Relaxed structures from a DFT study of BH2OC(CH3)(CHC(CH3)(O)) adsorbed on Pt(111)

They can include metastable forms and reference structures, such as a clean host or a free molecule. Learned potentials proposed many of the starting structures, and made any amorphous part.

A slab (BC5H9O2Pt76), relaxed in rev-vdW-DF2 with the first 38 atoms held:
93
Lattice="12.1874 0 0 -6.0937 10.5546 0 0 0 25" pbc="T T F"
Pt 0 0 6
Pt 4.811 0.555 6
Pt 9.622 1.111 6
Pt 2.245 1.667 6
Pt 7.056 2.222 6
Pt -0.321 2.777 6
Pt 4.49 3.333 6
Pt 9.301 3.889 6
Pt 1.924 4.444 6
Pt 6.735 5 6
Pt -0.641 5.555 6
Pt 4.169 6.111 6
Pt -3.207 6.666 6
Pt 1.604 7.222 6
Pt 6.414 7.777 6
Pt -0.962 8.333 6
Pt 3.849 8.888 6
Pt -3.528 9.444 6
Pt 1.283 9.999 6
Pt 3.207 0.37 8.283
Pt 8.018 0.926 8.283
Pt 0.641 1.481 8.283
Pt 5.452 2.037 8.283
Pt 10.263 2.592 8.283
Pt 2.886 3.148 8.283
Pt 7.697 3.703 8.283
Pt 0.321 4.259 8.283
Pt 5.132 4.814 8.283
Pt -2.245 5.37 8.283
Pt 2.566 5.925 8.283
Pt 7.377 6.481 8.283
Pt 0 7.036 8.283
Pt 4.811 7.592 8.283
Pt -2.566 8.147 8.283
Pt 2.245 8.703 8.283
Pt -5.132 9.258 8.283
Pt -0.321 9.814 8.283
Pt 4.49 10.369 8.283
Pt 6.423 0.721 10.525
Pt 11.242 1.29 10.525
Pt 3.859 1.844 10.533
Pt 8.675 2.395 10.528
Pt 1.293 2.961 10.529
Pt 6.106 3.505 10.524
Pt -1.27 4.073 10.536
Pt 3.543 4.629 10.536
Pt 8.355 5.189 10.543
Pt 0.967 5.743 10.531
Pt 3.219 7.403 10.537
Pt 0.63 8.508 10.535
Pt 2.905 10.168 10.534
Pt 1.626 0.169 10.569
Pt 5.798 6.306 10.554
Pt -1.63 6.852 10.611
Pt -4.159 7.978 10.579
Pt 5.477 9.055 10.559
Pt -1.947 9.607 10.624
Pt -0.012 0.033 12.804
Pt 4.875 0.58 12.811
Pt 9.649 1.104 12.83
Pt 2.267 1.704 12.819
Pt 7.102 2.209 12.824
Pt -0.29 2.783 12.837
Pt 4.513 3.333 12.832
Pt 9.339 3.854 12.814
Pt 1.956 4.449 12.831
Pt 6.741 4.946 12.795
Pt -0.577 5.54 12.835
Pt 4.193 6.102 12.83
Pt 1.659 7.215 12.831
Pt 3.885 8.882 12.842
Pt 1.333 9.994 12.824
Pt -3.129 6.633 12.886
Pt 6.439 7.742 12.928
Pt -0.847 8.324 12.935
Pt -3.478 9.496 13.033
O 8.258 6.622 14.814
C 7.356 7.585 14.965
C -4.372 9.004 14.975
H -5.164 9.722 15.21
B -0.712 8.677 15.272
C -3.045 9.451 15.302
H -0.242 9.797 15.271
O -2.104 8.524 15.545
H 4.221 0.683 15.639
H 2.453 0.951 15.609
H -0.059 7.727 15.621
H 5.821 6.263 15.699
C 3.247 0.256 15.913
C 6.245 7.247 15.938
H 5.448 8.003 15.921
H 3.228 0.135 17.011
H 6.676 7.206 16.954

A slab (BC5H9O2Pt76), relaxed in rev-vdW-DF2 with the first 38 atoms held:
93
Lattice="12.1874 0 0 -6.0937 10.5546 0 0 0 25" pbc="T T F"
Pt 0 0 6
Pt 4.811 0.555 6
Pt 9.622 1.111 6
Pt 2.245 1.667 6
Pt 7.056 2.222 6
Pt -0.321 2.777 6
Pt 4.49 3.333 6
Pt 9.301 3.889 6
Pt 1.924 4.444 6
Pt 6.735 5 6
Pt -0.641 5.555 6
Pt 4.169 6.111 6
Pt -3.207 6.666 6
Pt 1.604 7.222 6
Pt 6.414 7.777 6
Pt -0.962 8.333 6
Pt 3.849 8.888 6
Pt -3.528 9.444 6
Pt 1.283 9.999 6
Pt 3.207 0.37 8.283
Pt 8.018 0.926 8.283
Pt 0.641 1.481 8.283
Pt 5.452 2.037 8.283
Pt 10.263 2.592 8.283
Pt 2.886 3.148 8.283
Pt 7.697 3.703 8.283
Pt 0.321 4.259 8.283
Pt 5.132 4.814 8.283
Pt -2.245 5.37 8.283
Pt 2.566 5.925 8.283
Pt 7.377 6.481 8.283
Pt 0 7.036 8.283
Pt 4.811 7.592 8.283
Pt -2.566 8.147 8.283
Pt 2.245 8.703 8.283
Pt -5.132 9.258 8.283
Pt -0.321 9.814 8.283
Pt 4.49 10.369 8.283
Pt 1.601 0.18 10.533
Pt 6.417 0.743 10.54
Pt 11.224 1.293 10.535
Pt 3.852 1.855 10.539
Pt 8.664 2.404 10.526
Pt 1.282 2.959 10.539
Pt 3.534 4.627 10.532
Pt 3.221 7.397 10.53
Pt 0.645 8.517 10.53
Pt 5.463 9.063 10.527
Pt -1.926 9.635 10.526
Pt 2.891 10.177 10.538
Pt 6.111 3.528 10.552
Pt -1.275 4.09 10.568
Pt 8.336 5.193 10.595
Pt 0.948 5.741 10.559
Pt 5.79 6.277 10.557
Pt -1.615 6.844 10.58
Pt -4.145 7.938 10.586
Pt 4.822 0.574 12.841
Pt 9.627 1.102 12.834
Pt 2.254 1.673 12.837
Pt 7.056 2.226 12.831
Pt -0.304 2.739 12.833
Pt 4.501 3.335 12.829
Pt 9.289 3.841 12.807
Pt 1.956 4.434 12.819
Pt 4.172 6.117 12.833
Pt 1.63 7.248 12.811
Pt 6.393 7.793 12.813
Pt -0.939 8.387 12.8
Pt 3.857 8.896 12.833
Pt -3.517 9.484 12.823
Pt 1.3 10.011 12.836
Pt -6.086 10.551 12.834
Pt -0.613 5.523 12.889
Pt 6.706 4.99 12.988
Pt -3.203 6.694 12.985
H 9.103 5.166 15.044
O -0.579 5.887 15.005
C -2.917 6.257 15.111
B 6.606 5.032 15.217
H 7.426 4.194 15.535
H 5.442 4.832 15.47
C -1.535 6.476 15.572
C 8.125 6.974 15.606
O 6.955 6.418 15.662
H -3.197 8.956 15.69
H -4.982 8.876 15.816
C -4.041 8.384 16.096
H -1.141 8.35 16.497
C -1.181 7.285 16.782
H -0.184 6.992 17.129
H -3.982 8.384 17.198
H -1.92 7.176 17.587

A slab (BC5H9O2Pt76), relaxed in rev-vdW-DF2 with the first 38 atoms held:
93
Lattice="12.1874 0 0 -6.0937 10.5546 0 0 0 25" pbc="T T F"
Pt 0 0 6
Pt 4.811 0.555 6
Pt 9.622 1.111 6
Pt 2.245 1.667 6
Pt 7.056 2.222 6
Pt -0.321 2.777 6
Pt 4.49 3.333 6
Pt 9.301 3.889 6
Pt 1.924 4.444 6
Pt 6.735 5 6
Pt -0.641 5.555 6
Pt 4.169 6.111 6
Pt -3.207 6.666 6
Pt 1.604 7.222 6
Pt 6.414 7.777 6
Pt -0.962 8.333 6
Pt 3.849 8.888 6
Pt -3.528 9.444 6
Pt 1.283 9.999 6
Pt 3.207 0.37 8.283
Pt 8.018 0.926 8.283
Pt 0.641 1.481 8.283
Pt 5.452 2.037 8.283
Pt 10.263 2.592 8.283
Pt 2.886 3.148 8.283
Pt 7.697 3.703 8.283
Pt 0.321 4.259 8.283
Pt 5.132 4.814 8.283
Pt -2.245 5.37 8.283
Pt 2.566 5.925 8.283
Pt 7.377 6.481 8.283
Pt 0 7.036 8.283
Pt 4.811 7.592 8.283
Pt -2.566 8.147 8.283
Pt 2.245 8.703 8.283
Pt -5.132 9.258 8.283
Pt -0.321 9.814 8.283
Pt 4.49 10.369 8.283
Pt 1.606 0.193 10.534
Pt 6.426 0.748 10.54
Pt 3.845 1.86 10.538
Pt 6.103 3.514 10.542
Pt 3.527 4.626 10.534
Pt 5.792 6.282 10.537
Pt -1.594 6.849 10.539
Pt 3.218 7.395 10.531
Pt -4.167 7.96 10.521
Pt 0.653 8.521 10.536
Pt 5.46 9.067 10.53
Pt -1.924 9.639 10.527
Pt 2.897 10.18 10.525
Pt 11.235 1.308 10.553
Pt 8.68 2.424 10.574
Pt 1.258 2.964 10.584
Pt -1.272 4.074 10.587
Pt 8.369 5.15 10.586
Pt 0.946 5.735 10.579
Pt 4.827 0.573 12.83
Pt 9.618 1.064 12.8
Pt 2.266 1.666 12.837
Pt 7.07 2.229 12.842
Pt 4.516 3.337 12.838
Pt 1.979 4.437 12.838
Pt 6.743 5 12.843
Pt 4.192 6.117 12.838
Pt -3.233 6.706 12.781
Pt 1.651 7.246 12.831
Pt 6.424 7.777 12.836
Pt -0.947 8.385 12.801
Pt 3.873 8.879 12.828
Pt -3.512 9.459 12.829
Pt 1.296 10.009 12.835
Pt -6.072 10.532 12.812
Pt -0.575 5.615 12.885
Pt -0.305 2.743 12.986
Pt 9.359 3.877 12.999
C -0.747 2.927 15.021
C -2.08 3.678 15.01
O -1.158 5.884 14.978
H 10.501 0.988 15.342
C -2.089 5.1 15.347
H 9.315 3.11 15.514
H 0.081 1.013 15.615
O 0.369 3.63 15.555
C -0.849 1.587 15.731
H 8.054 5.153 16.013
H -3.272 6.733 16.077
C -3.176 5.65 16.222
B 0.361 4.355 16.7
H -1.016 1.776 16.808
H 1.378 4.921 16.984
H -2.91 5.453 17.275
H -0.62 4.367 17.404
